Relaxed structures from a DFT study of Al (Fm-3m); in tension along [211]

They can include metastable forms, forms that only their symmetry keeps from distorting, and reference structures, such as a clean host or a free molecule. Many lattices were held, and may come from another functional.

The crystal (Al), relaxed in r2SCAN with its tensile strain held at 1% and its other strains free:
{"group": "C2/m", "cell": {"a": 4.88, "b": 2.811, "c": 2.823, "beta": 124.68}, "sites": [["Al", "2a", 0, 0, 0]]}

The crystal (Al), relaxed in r2SCAN with its tensile strain held at 2.5% and its other strains free:
{"group": "C2/m", "cell": {"a": 4.875, "b": 2.801, "c": 2.826, "beta": 123.79}, "sites": [["Al", "2a", 0, 0, 0]]}

The crystal (Al), relaxed in r2SCAN with its tensile strain held at 5% and its other strains free:
{"group": "C2/m", "cell": {"a": 4.868, "b": 2.786, "c": 2.832, "beta": 122.31}, "sites": [["Al", "2a", 0, 0, 0]]}

The crystal (Al), relaxed in r2SCAN with its tensile strain held at 7.5% and its other strains free:
{"group": "C2/m", "cell": {"a": 4.861, "b": 2.774, "c": 2.84, "beta": 120.85}, "sites": [["Al", "2a", 0, 0, 0]]}

The crystal (Al), relaxed in r2SCAN with its tensile strain held at 10% and its other strains free:
{"group": "C2/m", "cell": {"a": 4.854, "b": 2.766, "c": 2.844, "beta": 119.33}, "sites": [["Al", "2a", 0, 0, 0]]}

The crystal (Al), relaxed in r2SCAN with its tensile strain held at 12.5% and its other strains free:
{"group": "C2/m", "cell": {"a": 4.847, "b": 2.762, "c": 2.845, "beta": 117.74}, "sites": [["Al", "2a", 0, 0, 0]]}

The crystal (Al), relaxed in r2SCAN with its tensile strain held at 15% and its other strains free:
{"group": "C2/m", "cell": {"a": 4.843, "b": 2.757, "c": 2.846, "beta": 116.16}, "sites": [["Al", "2a", 0, 0, 0]]}

The crystal (Al), relaxed in r2SCAN with its tensile strain held at 20% and its other strains free:
{"group": "C2/m", "cell": {"a": 4.837, "b": 2.753, "c": 2.84, "beta": 112.81}, "sites": [["Al", "2a", 0, 0, 0]]}

The crystal (Al), relaxed in r2SCAN with its tensile strain held at 22.5% and its other strains free:
{"group": "C2/m", "cell": {"a": 4.834, "b": 2.753, "c": 2.834, "beta": 111.06}, "sites": [["Al", "2a", 0, 0, 0]]}

The crystal (Al), relaxed in r2SCAN with its tensile strain held at 17.5% and its other strains free:
{"group": "C2/m", "cell": {"a": 4.839, "b": 2.754, "c": 2.844, "beta": 114.51}, "sites": [["Al", "2a", 0, 0, 0]]}

The crystal (Al), relaxed in PBEsol with its tensile strain held at 1% and its other strains free:
{"group": "C2/m", "cell": {"a": 4.914, "b": 2.83, "c": 2.841, "beta": 124.66}, "sites": [["Al", "2a", 0, 0, 0]]}

The crystal (Al), relaxed in PBEsol with its tensile strain held at 2.5% and its other strains free:
{"group": "C2/m", "cell": {"a": 4.907, "b": 2.818, "c": 2.843, "beta": 123.74}, "sites": [["Al", "2a", 0, 0, 0]]}

The crystal (Al), relaxed in PBEsol with its tensile strain held at 5% and its other strains free:
{"group": "C2/m", "cell": {"a": 4.898, "b": 2.803, "c": 2.845, "beta": 122.19}, "sites": [["Al", "2a", 0, 0, 0]]}

The crystal (Al), relaxed in PBEsol with its tensile strain held at 7.5% and its other strains free:
{"group": "C2/m", "cell": {"a": 4.892, "b": 2.791, "c": 2.848, "beta": 120.66}, "sites": [["Al", "2a", 0, 0, 0]]}

The crystal (Al), relaxed in PBEsol with its tensile strain held at 10% and its other strains free:
{"group": "C2/m", "cell": {"a": 4.885, "b": 2.783, "c": 2.848, "beta": 119.08}, "sites": [["Al", "2a", 0, 0, 0]]}

The crystal (Al), relaxed in PBEsol with its tensile strain held at 12.5% and its other strains free:
{"group": "C2/m", "cell": {"a": 4.878, "b": 2.779, "c": 2.847, "beta": 117.44}, "sites": [["Al", "2a", 0, 0, 0]]}

The crystal (Al), relaxed in PBEsol with its tensile strain held at 15% and its other strains free:
{"group": "C2/m", "cell": {"a": 4.876, "b": 2.774, "c": 2.843, "beta": 115.78}, "sites": [["Al", "2a", 0, 0, 0]]}

The crystal (Al), relaxed in PBEsol with its tensile strain held at 20% and its other strains free:
{"group": "C2/m", "cell": {"a": 4.871, "b": 2.772, "c": 2.828, "beta": 112.27}, "sites": [["Al", "2a", 0, 0, 0]]}

The crystal (Al), relaxed in PBEsol with its tensile strain held at 22.5% and its other strains free:
{"group": "C2/m", "cell": {"a": 4.865, "b": 2.774, "c": 2.819, "beta": 110.44}, "sites": [["Al", "2a", 0, 0, 0]]}

The crystal (Al), relaxed in PBEsol with its tensile strain held at 17.5% and its other strains free:
{"group": "C2/m", "cell": {"a": 4.872, "b": 2.773, "c": 2.837, "beta": 114.05}, "sites": [["Al", "2a", 0, 0, 0]]}

The crystal (Al), relaxed in RPBE with its tensile strain held at 1% and its other strains free:
{"group": "C2/m", "cell": {"a": 4.97, "b": 2.863, "c": 2.874, "beta": 124.66}, "sites": [["Al", "2a", 0, 0, 0]]}

The crystal (Al), relaxed in RPBE with its tensile strain held at 2.5% and its other strains free:
{"group": "C2/m", "cell": {"a": 4.962, "b": 2.85, "c": 2.876, "beta": 123.74}, "sites": [["Al", "2a", 0, 0, 0]]}

The crystal (Al), relaxed in RPBE with its tensile strain held at 5% and its other strains free:
{"group": "C2/m", "cell": {"a": 4.951, "b": 2.835, "c": 2.877, "beta": 122.17}, "sites": [["Al", "2a", 0, 0, 0]]}

The crystal (Al), relaxed in RPBE with its tensile strain held at 7.5% and its other strains free:
{"group": "C2/m", "cell": {"a": 4.944, "b": 2.823, "c": 2.88, "beta": 120.64}, "sites": [["Al", "2a", 0, 0, 0]]}

The crystal (Al), relaxed in RPBE with its tensile strain held at 10% and its other strains free:
{"group": "C2/m", "cell": {"a": 4.935, "b": 2.815, "c": 2.881, "beta": 119.05}, "sites": [["Al", "2a", 0, 0, 0]]}

The crystal (Al), relaxed in RPBE with its tensile strain held at 12.5% and its other strains free:
{"group": "C2/m", "cell": {"a": 4.927, "b": 2.811, "c": 2.88, "beta": 117.41}, "sites": [["Al", "2a", 0, 0, 0]]}

The crystal (Al), relaxed in RPBE with its tensile strain held at 15% and its other strains free:
{"group": "C2/m", "cell": {"a": 4.924, "b": 2.807, "c": 2.876, "beta": 115.74}, "sites": [["Al", "2a", 0, 0, 0]]}

The crystal (Al), relaxed in RPBE with its tensile strain held at 20% and its other strains free:
{"group": "C2/m", "cell": {"a": 4.92, "b": 2.806, "c": 2.86, "beta": 112.22}, "sites": [["Al", "2a", 0, 0, 0]]}

The crystal (Al), relaxed in RPBE with its tensile strain held at 22.5% and its other strains free:
{"group": "C2/m", "cell": {"a": 4.913, "b": 2.809, "c": 2.851, "beta": 110.37}, "sites": [["Al", "2a", 0, 0, 0]]}

The crystal (Al), relaxed in RPBE with its tensile strain held at 17.5% and its other strains free:
{"group": "C2/m", "cell": {"a": 4.92, "b": 2.806, "c": 2.869, "beta": 114.0}, "sites": [["Al", "2a", 0, 0, 0]]}
